Computed properties of Sr2MgHg3 (Cm)

Sr2MgHg3 was built from Sr2MgIn3 (Cm; itself a constructed crystal) by replacing In by Hg.

The geometry is from r2SCAN (500 eV cutoff) under symmetry constraints. Values from the hybrid HSE06, PBEsol and the machine-learned potential MACE-MPA-0 follow a separate relaxation.

Computing times, on virtual CPUs of a shared AMD EPYC server
Method | k-points | One run
r2SCAN | 9×9×7 | 3.9 min on 1 CPU
PBEsol | 9×9×7 | 2.3 min on 1 CPU
HSE06 | 9×9×7 | 93 s on 12 CPUs
MACE-MPA-0 | n/a | under 1 s on 1 CPU
One run is the wall time to compute the 6-atom cell from scratch, at fixed geometry with those k-points, plus any analysis of its bands, orbitals and charges, which differs between methods.

HSE06 tends to make a metal's bands too wide and its moments too large, so a GGA is often nearer to measurement. The density of states is a broadened average over interpolated bands, and can be 20% or more from the value at the Fermi level itself.

Formation energy (eV/atom): r2SCAN gives −0.473, HSE06 gives −0.453, PBEsol gives −0.486, MACE-MPA-0 gives −0.425
Volume per atom (Å³): r2SCAN gives 28.57, HSE06 gives 29.20, PBEsol gives 27.56, MACE-MPA-0 gives 29.70
Bulk modulus (GPa): MACE-MPA-0 gives 25
Density of states at E_F (states/eV per atom): r2SCAN gives 0.66, HSE06 gives 0.56, PBEsol gives 0.68

It has no band gap in r2SCAN, and the states at the Fermi level are mainly Hg p and Sr d. It has none in HSE06 either.

At 0 K, MACE-MPA-0 finds no imaginary vibration in a supercell of 48 atoms.

The crystal is monoclinic (Cm). Its primitive cell in JSON:
{"lattice_angstrom": [[5.8136, -2.5162, 0.0171], [5.8136, 2.5162, 0.0171], [-5.415, 0.0, 5.8438]], "species": ["Mg", "Sr", "Sr", "Hg", "Hg", "Hg"], "fractional": [[0.6236, 0.6236, 0.8019], [0.0014, 0.0014, 0.005], [0.9086, 0.9086, 0.4035], [0.6164, 0.6164, 0.4177], [0.304, 0.304, 0.5966], [0.279, 0.279, 0.9832]]}